Relaxed surfaces of YHf2B6 (P6/mmm)

Miller indices refer to the conventional cell with roughly a = 3.2 Å, c = 10.8 Å. A slab's termination, or an adsorbate's site, needn't be the most stable one. Unless it was free, the lattice is the bulk crystal's, which may come from another functional.

A (10-13) slab (30 B, 10 Hf and 5 Y atoms), relaxed in r2SCAN:
45
Lattice="3.1768 0 0 1.5884 13.6411 0 0 0 25.0015" pbc="T T F"
B 1.588 6.561 7.847
B 3.177 2.199 7.945
Y 3.177 8.715 7.889
B 3.177 11.495 8.023
Hf 1.588 4.026 8.118
Hf 1.588 13.272 8.199
B 3.177 5.996 8.312
B 1.588 1.599 8.483
B 1.588 10.872 8.581
B 3.177 4.824 9.852
B 1.588 0.452 9.97
B 1.588 9.667 9.973
Hf 3.177 2.362 10.348
Y 1.588 7.011 10.304
Hf 3.177 11.592 10.401
B 1.588 4.28 10.573
B 3.177 9.108 10.699
B 1.588 13.529 10.68
B 1.588 3.193 12.081
B 1.588 12.417 12.144
B 3.177 7.996 12.192
Hf 1.588 0.705 12.489
Y 3.177 5.318 12.501
Hf 1.588 9.931 12.512
B 3.177 2.64 12.81
B 1.588 7.443 12.921
B 3.177 11.86 12.857
B 3.177 1.528 14.303
B 3.177 10.747 14.322
B 1.588 6.356 14.429
Hf 1.588 12.684 14.601
Y 1.588 3.625 14.698
Hf 3.177 8.274 14.654
B 1.588 0.968 15.028
B 1.588 10.184 15.032
B 3.177 5.812 15.149
B 3.177 13.405 16.42
B 1.588 9.037 16.519
B 3.177 4.639 16.69
Hf 3.177 11.005 16.802
Hf 1.588 6.61 16.883
B 1.588 12.782 16.978
Y 3.177 1.92 17.113
B 3.177 8.437 17.057
B 1.588 4.074 17.154

A (0001) slab (12 B, 4 Hf and 2 Y atoms), relaxed in r2SCAN:
18
Lattice="3.1768 0 0 0 5.5024 0 0 0 26.1608" pbc="T T F"
Y 0 0 7.802
B 1.588 0.948 9.627
B 0 1.847 9.649
B 0 3.655 9.649
B 1.588 4.554 9.627
Hf 0 0 11.334
Hf 1.588 2.751 11.362
B 1.588 0.918 13.078
B 0 1.833 13.083
B 0 3.67 13.083
B 1.588 4.584 13.078
Hf 0 0 14.799
Hf 1.588 2.751 14.827
B 1.588 0.904 16.512
B 0 1.803 16.534
B 0 3.699 16.534
B 1.588 4.599 16.512
Y 1.588 2.751 18.359

A (21-33) slab (66 B, 22 Hf and 11 Y atoms), relaxed in r2SCAN:
99
Lattice="8.4051 0 0 0.6004 11.2999 0 0 0 25.7232" pbc="T T F"
Y 8.489 10.589 7.702
Hf 5.412 6.61 7.944
B 1.932 8.367 7.948
B 4.319 1.259 8.017
Hf 2.393 3.044 8.001
B 7.33 4.812 7.984
B 3.516 8.162 8.03
B 0.558 4.655 8.127
B 5.9 1.09 8.176
Y 5.335 10.089 8.587
B 7.202 8.224 8.691
B 1.214 1.081 8.803
B 4.204 4.628 8.769
Hf 7.811 2.674 8.89
Hf 2.385 6.241 8.857
B 0.568 8.111 8.904
B 2.984 0.932 9.043
B 6 4.489 9.011
B 6.625 0.614 9.714
B 4.209 7.855 9.657
B 1.209 4.25 9.752
Y 2.426 9.929 9.813
Hf 4.817 2.466 9.924
Hf 7.823 6.078 9.856
B 8.425 0.555 10.042
B 6.006 7.793 9.972
B 3.014 4.176 10.063
B 3.625 0.352 10.71
B 6.612 3.971 10.702
B 1.219 7.594 10.651
Y 7.807 9.593 10.813
Hf 1.823 2.123 10.909
Hf 4.823 5.745 10.874
B 8.408 3.871 11.045
B 2.998 7.479 10.992
B 5.405 0.261 11.05
B 0.605 0.063 11.725
B 3.605 3.699 11.723
B 6.606 7.312 11.675
Y 4.807 9.296 11.829
Hf 7.199 1.825 11.878
Hf 1.801 5.448 11.862
B 5.405 3.605 12.04
B 8.4 7.22 11.985
B 3.004 11.277 12.06
B 0.594 3.395 12.694
B 3.598 7.02 12.668
B 6.603 11.075 12.715
Hf 7.2 5.166 12.847
Hf 4.207 1.54 12.876
Y 1.801 9.003 12.862
B 2.408 3.312 13.03
B 5.404 6.931 13.008
B 8.409 10.986 13.055
B 6.002 3.102 13.684
B 0.598 6.73 13.663
B 3.608 10.786 13.738
Hf 4.208 4.882 13.845
Hf 1.201 1.258 13.861
Y 7.2 8.711 13.894
B 7.802 3.008 14
B 2.397 6.644 13.999
B 5.402 10.695 14.048
B 2.999 2.836 14.678
B 6.002 6.445 14.673
B 0.605 10.527 14.731
Hf 6.584 0.962 14.849
Hf 1.178 4.583 14.814
Y 4.2 8.414 14.91
B 4.795 2.735 15.022
B 7.782 6.354 15.014
B 2.383 10.413 15.072
B 8.393 2.531 15.66
B 2.982 6.152 15.681
Hf 6.59 4.241 15.799
B 6.001 10.213 15.751
Hf 3.584 0.629 15.867
Y 1.176 8.078 15.91
B 1.793 2.457 15.971
B 4.782 6.092 16.009
B 7.798 10.151 16.066
B 5.407 2.217 16.712
B 8.423 5.774 16.68
Hf 3.596 4.033 16.833
B 3.035 9.896 16.819
Hf 0.617 0.466 16.866
B 1.788 5.626 16.92
B 7.203 2.079 16.954
B 4.805 9.783 17.032
Y 6.672 7.918 17.136
B 5.507 5.617 17.547
B 2.444 2.051 17.596
B 4.077 1.894 17.739
Hf 0.609 3.663 17.722
B 7.088 5.448 17.706
B 8.491 9.845 17.693
Hf 5.995 0.097 17.779
B 1.67 9.64 17.775
Y 3.519 7.418 18.021

A (11-26) slab (54 B, 18 Hf and 9 Y atoms), relaxed in r2SCAN:
81
Lattice="5.5024 0 0 0 14.4495 0 0 0 25.0796" pbc="T T F"
Y 0 8.427 7.614
Hf 0 3.262 7.799
B 0.798 5.543 7.826
B 4.705 5.543 7.826
Hf 0 13.089 7.927
B 0.839 0.99 7.989
B 4.664 0.99 7.989
B 0.853 10.843 8.056
B 4.649 10.843 8.056
B 1.857 4.532 8.772
B 3.646 4.532 8.772
Y 2.751 7.136 8.812
Hf 2.751 2.189 8.915
B 1.822 9.708 9.006
B 3.681 9.708 9.006
Hf 2.751 12.004 9.004
B 1.826 14.332 8.95
B 3.676 14.332 8.95
B 0.905 3.522 10.065
B 4.597 3.522 10.065
Y 0 6.119 10.147
Hf 0 1.173 10.241
B 0.918 8.621 10.179
B 4.584 8.621 10.179
B 0.912 13.309 10.202
B 4.59 13.309 10.202
Hf 0 10.962 10.287
B 1.844 2.473 11.248
B 3.659 2.473 11.248
Hf 2.751 0.129 11.339
Y 2.751 5.028 11.29
B 1.84 7.553 11.371
B 3.663 7.553 11.371
Hf 2.751 9.895 11.372
B 1.838 12.247 11.353
B 3.665 12.247 11.353
B 0.924 1.437 12.492
B 4.578 1.437 12.492
Y 0 3.973 12.54
Hf 0 8.85 12.536
B 0.925 11.197 12.54
B 4.577 11.197 12.54
Hf 0 13.544 12.544
B 0.924 6.508 12.588
B 4.578 6.508 12.588
B 1.84 0.393 13.709
B 3.663 0.393 13.709
Hf 2.751 7.816 13.74
B 1.838 10.148 13.726
B 3.665 10.148 13.726
Hf 2.751 12.5 13.708
Y 2.751 2.917 13.79
B 1.844 5.472 13.831
B 3.659 5.472 13.831
Hf 0 6.773 14.839
Hf 0 11.433 14.793
Y 0 1.826 14.933
B 0.912 9.086 14.878
B 4.59 9.086 14.878
B 0.918 13.774 14.9
B 4.584 13.774 14.9
B 0.905 4.424 15.015
B 4.597 4.424 15.015
B 1.826 8.062 16.129
B 3.676 8.062 16.129
Hf 2.751 10.391 16.075
B 1.822 12.686 16.074
B 3.681 12.686 16.074
Hf 2.751 5.756 16.165
Y 2.751 0.809 16.268
B 1.857 3.413 16.307
B 3.646 3.413 16.307
B 0.853 11.551 17.024
B 4.649 11.551 17.024
B 0.839 6.955 17.09
B 4.664 6.955 17.09
Hf 0 9.306 17.152
B 0.798 2.402 17.253
B 4.705 2.402 17.253
Hf 0 4.683 17.28
Y 0 13.968 17.466

A (10-14) slab (72 B, 24 Hf and 12 Y atoms), relaxed in r2SCAN:
108
Lattice="6.3537 0 0 0 15.4617 0 0 0 26.8953" pbc="T T F"
Y 0 0.516 7.551
B 0 2.915 8.026
B 3.177 2.897 8.011
Hf 1.592 4.598 8.432
Hf 4.762 4.598 8.432
B 1.61 2.213 8.517
B 4.744 2.213 8.517
B 1.59 7.127 8.538
B 4.764 7.127 8.538
Hf 0 8.887 8.93
Hf 3.177 8.886 8.933
B 0 6.458 9.004
B 3.177 6.465 9.015
B 0 11.388 9.001
B 3.177 11.399 8.993
B 1.591 10.786 9.379
B 4.762 10.786 9.379
Y 1.583 13.525 9.375
Y 4.771 13.525 9.375
B 1.605 0.806 9.63
B 4.748 0.806 9.63
B 0 0.124 10.216
B 3.177 0.117 10.25
B 0 5.14 10.316
B 3.177 5.134 10.311
Hf 0 2.626 10.376
Hf 3.177 2.627 10.384
B 1.587 9.444 10.759
B 4.766 9.444 10.759
B 1.587 4.482 10.938
B 4.766 4.482 10.938
Hf 1.588 6.957 10.938
Hf 4.766 6.957 10.938
B 0 8.819 11.408
B 3.177 8.824 11.407
Y 0 11.564 11.484
Y 3.177 11.561 11.49
B 0 14.241 11.496
B 3.177 14.253 11.512
B 1.589 13.585 12.145
B 4.764 13.585 12.145
Hf 1.591 0.634 12.17
Hf 4.763 0.634 12.17
B 1.587 3.174 12.219
B 4.766 3.174 12.219
B 0 2.514 12.839
B 3.177 2.511 12.836
B 0 7.533 12.757
B 3.177 7.534 12.758
Hf 0 5.009 12.85
Hf 3.177 5.015 12.852
B 1.588 6.892 13.411
B 4.765 6.892 13.411
Y 1.589 9.587 13.448
Y 4.764 9.587 13.448
B 1.588 12.282 13.485
B 4.765 12.282 13.485
Hf 0 14.165 14.045
Hf 3.177 14.16 14.043
B 0 1.198 14.056
B 3.177 1.201 14.059
B 0 11.641 14.138
B 3.177 11.64 14.137
B 1.587 0.539 14.676
B 4.766 0.539 14.676
Hf 1.591 3.079 14.725
Hf 4.763 3.079 14.725
B 1.589 5.59 14.751
B 4.764 5.59 14.751
B 0 4.934 15.399
B 3.177 4.921 15.383
Y 0 7.61 15.412
Y 3.177 7.614 15.406
B 3.177 10.35 15.488
B 0 10.355 15.487
Hf 1.588 12.217 15.958
Hf 4.766 12.217 15.958
B 1.587 14.692 15.958
B 4.766 14.692 15.958
B 1.587 9.73 16.136
B 4.766 9.73 16.136
Hf 0 1.086 16.52
Hf 3.177 1.085 16.511
B 3.177 3.596 16.645
B 0 14.035 16.579
B 3.177 14.04 16.584
B 0 3.588 16.679
B 1.605 2.907 17.265
B 4.748 2.907 17.265
Y 1.583 5.649 17.52
Y 4.771 5.649 17.52
B 1.591 8.389 17.517
B 4.762 8.389 17.517
B 0 7.786 17.894
B 3.177 7.776 17.903
B 0 12.716 17.891
B 3.177 12.709 17.88
Hf 0 10.287 17.966
Hf 3.177 10.288 17.963
B 1.61 1.499 18.379
B 4.744 1.499 18.379
B 1.59 12.047 18.357
B 4.764 12.047 18.357
Hf 1.592 14.576 18.463
Hf 4.762 14.576 18.463
B 0 0.797 18.869
B 3.177 0.816 18.884
Y 0 3.197 19.344

A (0001) slab (6 B, 2 Hf and 1 Y atoms), relaxed in r2SCAN with the first 3 atoms held:
9
Lattice="3.1768 0 0 -1.5884 2.7512 0 0 0 24.1776" pbc="T T F"
B 1.588 0.917 11.097
B 0 1.834 11.097
Hf 0 0 12.82
B 1.588 0.917 7.727
B 0 1.834 7.727
Hf 0 0 9.319
B 1.588 0.917 14.543
B 0 1.834 14.543
Y 0 0 16.445

A (10-12) slab (60 B, 20 Hf and 10 Y atoms), relaxed in r2SCAN:
90
Lattice="3.1768 0 0 0 24.3502 0 0 0 27.7275" pbc="T T F"
Y 0 21.823 7.657
B 1.588 7.121 7.768
B 1.588 19.802 7.953
B 0 6.92 8.175
Hf 1.588 4.864 8.433
B 0 19.318 8.528
B 0 3.094 8.641
Hf 1.588 17.358 8.653
B 0 15.563 8.798
B 1.588 2.639 9.306
Hf 0 0.731 9.447
Hf 0 13.092 9.446
B 1.588 15.062 9.438
B 1.588 23.148 9.491
B 1.588 11.336 9.556
B 0 6.199 9.942
Y 1.588 8.619 9.855
B 0 10.803 10.2
B 0 18.441 10.232
Y 1.588 20.638 10.309
B 0 22.752 10.275
B 1.588 5.805 10.754
Hf 0 3.843 10.936
B 1.588 1.878 10.985
B 1.588 18.029 11.039
B 1.588 14.182 11.068
Hf 0 16.12 11.145
B 0 1.479 11.792
B 0 9.82 11.753
Hf 1.588 11.79 11.884
B 0 13.742 11.858
Hf 1.588 23.888 11.887
B 0 21.943 11.972
Y 0 7.214 12.425
B 1.588 5.024 12.455
B 1.588 9.382 12.557
B 1.588 17.224 12.721
Y 0 19.382 12.76
B 1.588 21.536 12.796
B 0 4.615 13.282
Hf 1.588 2.635 13.376
B 0 0.692 13.455
B 0 12.884 13.469
Hf 1.588 14.847 13.513
B 0 16.809 13.54
B 1.588 8.526 14.187
Hf 0 10.488 14.215
B 1.588 0.293 14.272
B 1.588 12.45 14.258
B 1.588 20.72 14.446
Hf 0 22.7 14.351
B 0 3.799 14.931
Y 1.588 5.953 14.968
B 0 8.111 15.006
B 0 15.953 15.171
Y 1.588 18.121 15.303
B 0 20.31 15.273
Hf 0 1.447 15.84
B 1.588 3.392 15.755
Hf 0 13.545 15.843
B 1.588 11.592 15.869
B 1.588 23.856 15.935
B 1.588 15.515 15.974
Hf 1.588 9.215 16.583
B 0 7.306 16.689
B 0 11.153 16.66
B 0 23.456 16.742
Hf 1.588 21.492 16.792
B 0 19.53 16.974
Y 0 4.697 17.419
B 1.588 2.582 17.452
B 1.588 6.894 17.495
B 1.588 14.532 17.527
B 1.588 19.136 17.786
Y 0 16.716 17.872
B 0 2.187 18.236
B 0 13.999 18.172
Hf 1.588 0.254 18.28
B 0 10.273 18.29
Hf 1.588 12.242 18.282
B 0 22.696 18.422
B 1.588 9.772 18.929
Hf 0 7.977 19.074
B 1.588 22.241 19.087
B 1.588 6.017 19.2
Hf 0 20.471 19.295
B 1.588 18.415 19.553
B 0 5.533 19.775
B 0 18.214 19.959
Y 1.588 3.512 20.071

A (10-14) slab (36 B, 12 Hf and 6 Y atoms), relaxed in r2SCAN with the first 21 atoms held:
54
Lattice="3.1768 0 0 0 15.4617 0 0 0 26.7721" pbc="T T F"
B 0 8.847 11.392
Y 0 11.545 11.515
B 0 14.244 11.638
Hf 1.588 0.646 12.221
B 1.588 3.162 12.159
B 1.588 13.591 12.282
Hf 0 5.025 12.742
B 0 7.541 12.68
B 0 2.509 12.803
B 1.588 6.889 13.324
Y 1.588 9.587 13.448
B 1.588 12.286 13.571
B 0 1.204 14.092
B 0 11.633 14.215
Hf 0 14.149 14.154
B 1.588 5.583 14.613
B 1.588 0.551 14.736
Hf 1.588 3.067 14.674
B 0 4.93 15.257
Y 0 7.629 15.38
B 0 10.327 15.503
Y 0 0.357 7.559
B 0 2.873 7.981
Hf 1.588 4.582 8.378
B 1.588 2.179 8.477
B 1.588 7.135 8.477
B 0 6.46 8.937
Hf 0 8.892 8.9
B 0 11.378 9.024
B 1.588 10.782 9.38
Y 1.588 13.512 9.462
B 1.588 0.77 9.674
B 0 5.131 10.241
B 0 0.098 10.293
Hf 0 2.604 10.341
B 1.588 9.461 10.744
B 1.588 4.473 10.864
Hf 1.588 6.969 10.87
Hf 1.588 12.207 16.03
B 1.588 14.705 16.032
B 1.588 9.709 16.154
Hf 0 1.121 16.54
B 0 3.602 16.549
B 0 14.051 16.667
B 1.588 2.931 17.173
Y 1.588 5.572 17.513
B 1.588 8.334 17.499
B 0 7.716 17.865
Hf 0 10.252 17.99
B 0 12.71 17.969
B 1.588 1.574 18.368
B 1.588 12.035 18.426
Hf 1.588 14.651 18.537
B 0 0.897 18.867

A (10-15) slab (36 B, 12 Hf and 6 Y atoms), relaxed in r2SCAN:
54
Lattice="3.1768 0 0 1.5884 17.5267 0 0 0 26.394" pbc="T T F"
B 1.588 0.697 7.977
B 1.588 17.501 8.372
Hf 3.177 2.325 8.545
Y 1.588 13.608 8.746
B 3.177 4.808 8.969
B 1.588 4.109 9.37
B 1.588 16.036 9.363
Hf 1.588 6.498 9.528
B 1.588 8.959 9.844
B 3.177 15.286 9.873
B 3.177 8.331 10.176
Hf 1.588 0.185 10.266
Y 3.177 11.035 10.364
B 1.588 2.667 10.504
B 3.177 13.761 10.886
B 3.177 1.947 11.047
Hf 3.177 4.393 11.349
B 3.177 6.871 11.417
B 1.588 13.015 11.413
Hf 1.588 15.519 11.786
B 1.588 6.184 12.001
B 3.177 0.505 12.15
Y 1.588 8.88 12.334
B 1.588 11.568 12.555
B 3.177 17.303 12.676
Hf 1.588 2.263 13.014
B 3.177 10.862 13.138
B 1.588 4.758 13.256
Hf 3.177 13.356 13.38
B 3.177 15.843 13.718
B 3.177 4.052 13.839
Y 3.177 6.739 14.06
B 1.588 15.114 14.244
B 3.177 9.436 14.393
Hf 3.177 0.1 14.608
B 3.177 2.604 14.981
B 1.588 8.748 14.977
Hf 1.588 11.227 15.045
B 1.588 13.672 15.347
B 1.588 1.858 15.508
B 3.177 12.952 15.89
Y 1.588 4.584 16.03
Hf 3.177 15.434 16.128
B 1.588 7.288 16.218
B 1.588 0.334 16.521
B 3.177 6.66 16.55
Hf 3.177 9.121 16.866
B 3.177 11.511 17.024
B 1.588 17.11 17.031
B 1.588 10.811 17.425
Y 3.177 2.011 17.648
Hf 1.588 13.294 17.849
B 1.588 15.645 18.022
B 3.177 14.923 18.417

A (11-28) slab (60 B, 20 Hf and 10 Y atoms), relaxed in r2SCAN:
90
Lattice="5.5024 0 0 0 16.7162 0 0 0 25.701" pbc="T T F"
B 0.837 0.257 7.917
B 4.665 0.257 7.917
Y 2.751 13.625 8.002
Hf 0 2.467 8.091
B 0.843 4.742 8.505
B 4.659 4.742 8.505
Hf 0 6.974 8.592
B 1.788 15.774 8.758
B 3.715 15.774 8.758
B 0.799 9.199 8.912
B 4.704 9.199 8.912
Hf 2.751 1.246 8.989
Y 0 11.925 9.06
B 1.822 3.527 9.32
B 3.68 3.527 9.32
Hf 2.751 5.788 9.564
B 0.907 14.462 9.627
B 4.595 14.462 9.627
B 1.854 8.099 9.736
B 3.648 8.099 9.736
Y 2.751 10.69 10.022
Hf 0 0.036 10.135
B 0.916 2.347 10.397
B 4.586 2.347 10.397
B 1.835 13.206 10.564
B 3.667 13.206 10.564
Hf 0 4.609 10.758
B 0.906 6.946 10.889
B 4.597 6.946 10.889
Hf 2.751 15.519 10.996
Y 0 9.486 11.287
B 1.841 1.135 11.376
B 3.662 1.135 11.376
B 0.918 11.971 11.602
B 4.584 11.971 11.602
Hf 2.751 3.432 11.712
B 1.839 5.748 11.923
B 3.664 5.748 11.923
Hf 0 14.284 11.977
Y 2.751 8.263 12.27
B 0.921 16.629 12.375
B 4.581 16.629 12.375
B 1.841 10.763 12.648
B 3.661 10.763 12.648
Hf 0 2.237 12.774
Hf 2.751 13.083 12.927
B 0.91 4.557 13.054
B 4.592 4.557 13.054
B 1.83 15.407 13.326
B 3.673 15.407 13.326
Y 0 7.057 13.431
Hf 2.751 1.036 13.724
B 0.913 9.572 13.778
B 4.59 9.572 13.778
Hf 0 11.888 13.989
B 1.833 3.349 14.099
B 3.669 3.349 14.099
B 0.91 14.185 14.326
B 4.592 14.185 14.326
Y 2.751 5.834 14.414
Hf 0 16.517 14.705
B 1.845 8.374 14.812
B 3.657 8.374 14.812
Hf 2.751 10.711 14.943
B 0.916 2.114 15.137
B 4.586 2.114 15.137
B 1.835 12.974 15.304
B 3.667 12.974 15.304
Hf 2.751 15.284 15.566
Y 0 4.631 15.679
B 0.897 7.221 15.965
B 4.605 7.221 15.965
B 1.844 0.858 16.074
B 3.658 0.858 16.074
Hf 0 9.533 16.137
B 0.929 11.793 16.381
B 4.574 11.793 16.381
Y 2.751 3.395 16.641
Hf 0 14.074 16.712
B 1.953 6.122 16.789
B 3.55 6.122 16.789
B 0.963 16.262 16.944
B 4.539 16.262 16.944
Hf 2.751 8.347 17.109
B 1.908 10.578 17.196
B 3.595 10.578 17.196
Hf 2.751 12.853 17.61
Y 0 1.696 17.699
B 1.914 15.063 17.784
B 3.588 15.063 17.784

A (11-27) slab (60 B, 20 Hf and 10 Y atoms), relaxed in r2SCAN with the first 36 atoms held:
90
Lattice="5.5024 0 0 2.7512 15.5431 0 0 0 26.0903" pbc="T T F"
Y 5.502 12.134 10.98
B 4.585 14.656 11.289
B 6.42 14.656 11.289
Hf 2.751 1.454 11.412
B 1.834 3.794 11.535
B 3.668 3.794 11.535
Hf 2.751 6.135 11.657
B 1.834 8.476 11.781
B 3.668 8.476 11.781
Y 2.751 10.998 12.09
B 3.668 13.52 12.398
B 7.337 13.52 12.398
Hf 5.502 0.318 12.522
B 0.917 2.658 12.645
B 4.585 2.658 12.645
Hf 5.502 4.999 12.767
B 4.585 7.34 12.891
B 6.42 7.34 12.891
Y 5.502 9.862 13.2
B 4.585 12.384 13.508
B 6.42 12.384 13.508
Hf 5.502 14.725 13.632
B 1.834 1.522 13.755
B 3.668 1.522 13.755
Hf 2.751 3.862 13.877
B 1.834 6.203 14.001
B 3.668 6.203 14.001
Y 2.751 8.725 14.309
B 3.668 11.247 14.618
B 7.337 11.247 14.618
Hf 2.751 13.588 14.742
B 0.917 0.386 14.864
B 4.585 0.386 14.864
Hf 5.502 2.726 14.987
B 0.917 5.067 15.111
B 4.585 5.067 15.111
Y 5.502 0.465 7.563
B 0.862 2.691 8.185
B 4.641 2.691 8.185
Hf 5.502 4.908 8.174
B 4.66 7.235 8.399
B 6.345 7.235 8.399
Hf 5.502 9.501 8.405
B 4.702 11.748 8.63
B 6.303 11.748 8.63
Y 5.502 14.459 8.697
B 1.829 1.464 9.056
B 3.674 1.464 9.056
Hf 2.751 3.751 9.191
B 1.826 6.062 9.28
B 3.676 6.062 9.28
Hf 2.751 8.368 9.425
B 3.644 10.689 9.495
B 7.361 10.689 9.495
Y 2.751 13.279 9.768
B 0.916 0.262 10.128
B 4.586 0.262 10.128
Hf 5.502 2.589 10.391
B 0.912 4.949 10.456
B 4.591 4.949 10.456
Hf 5.502 7.255 10.648
B 4.592 9.598 10.688
B 6.413 9.598 10.688
Y 5.502 7.541 15.373
B 4.598 10.116 15.708
B 6.407 10.116 15.708
Hf 5.502 12.465 15.753
Hf 2.751 1.598 16
B 4.589 14.786 15.958
B 6.416 14.786 15.958
B 1.829 3.926 16.247
B 3.673 3.926 16.247
Y 2.751 6.439 16.61
B 1.856 9.008 16.896
B 3.647 9.008 16.896
Hf 2.751 11.353 16.983
B 3.677 13.664 17.12
B 7.328 13.664 17.12
Hf 5.502 0.483 17.252
B 0.938 2.714 17.262
B 4.564 2.714 17.262
B 4.703 7.903 17.741
B 6.302 7.903 17.741
Y 5.502 5.121 17.775
Hf 5.502 10.182 17.984
B 4.665 12.489 18.004
B 6.34 12.489 18.004
B 1.917 1.56 18.211
B 3.586 1.56 18.211
Hf 5.502 14.852 18.238

A (21-32) slab (60 B, 20 Hf and 10 Y atoms), relaxed in r2SCAN with the first 33 atoms held:
90
Lattice="8.4051 0 0 -2.4015 11.0581 0 0 0 25.4967" pbc="T T F"
B 6.604 1.1 11.087
Hf 4.803 2.859 11.071
B 3.002 4.616 11.054
B 0 1.035 11.427
B 1.201 8.067 11.362
Y -0.6 10.08 11.395
B 6.604 4.486 11.735
Hf 4.803 6.244 11.719
B 3.002 8.002 11.703
B 3.602 0.905 12.108
Hf 1.801 2.663 12.092
B 0 4.421 12.076
B 5.403 0.84 12.449
B 6.604 7.872 12.384
Y 4.803 9.885 12.416
Hf 1.801 6.048 12.74
B 0 7.806 12.724
B 3.602 4.29 12.757
B 0.6 0.709 13.13
Hf 7.204 2.468 13.113
B 5.403 4.225 13.097
B 3.602 7.676 13.405
Y 1.801 9.689 13.437
B 2.401 0.644 13.47
B 5.403 7.611 13.745
B 0.6 4.095 13.778
Hf -1.201 5.853 13.761
Hf 4.203 2.272 14.135
B 2.401 4.03 14.118
B 6.004 0.514 14.151
B 0.6 7.481 14.426
B 7.805 0.448 14.491
Y -1.201 9.494 14.459
B 1.939 5.15 7.989
Hf 5.43 3.503 8.095
B 3.548 5.112 8.088
Y 0.096 10.789 8.157
B 7.311 1.7 8.301
B 0.489 1.558 8.483
Hf 5.386 6.82 8.646
B 1.921 8.675 8.618
B 7.161 5.078 8.742
B 3.506 8.515 8.754
B 0.568 5.022 8.924
B 4.216 1.608 9.092
Hf 2.407 3.155 9.052
Y 5.343 10.362 9.075
B 5.981 1.485 9.359
B -1.193 8.538 9.355
B 0.554 8.446 9.575
B 4.213 4.886 9.714
Hf 2.391 6.638 9.707
B 1.212 1.237 10.07
Hf -0.585 3.108 10.056
B 6.003 4.826 10.052
B 4.217 8.263 10.346
B 3.015 1.207 10.391
Y 2.42 10.354 10.353
Hf -0.594 6.467 10.648
B 1.203 4.674 10.696
B 6.012 8.211 10.651
B 6 3.911 14.812
Hf 4.191 5.649 14.757
B 2.386 7.438 14.784
B -0.587 3.843 15.116
B 3.001 0.296 15.181
Hf 1.2 2.044 15.168
B 4.791 0.263 15.509
B 6.001 7.273 15.483
Y 4.186 9.229 15.525
B 3.004 3.696 15.782
Hf 1.187 5.42 15.773
B -0.62 7.246 15.794
Hf 6.646 1.948 16.19
B 4.762 3.636 16.154
B 0.047 0.083 16.281
B 3.027 7.025 16.462
B -0.594 11.04 16.49
B 0.067 3.519 16.744
Hf 6.633 5.24 16.824
B 4.805 6.869 16.758
Y 1.268 9.185 16.757
B 5.505 0.083 17.133
Hf 3.53 1.66 17.142
B 1.784 3.44 17.085
B 4.686 10.953 17.246
B 0.119 6.945 17.368
B 1.716 6.771 17.583
Hf 3.482 5.073 17.729
Y -1.883 8.755 17.685
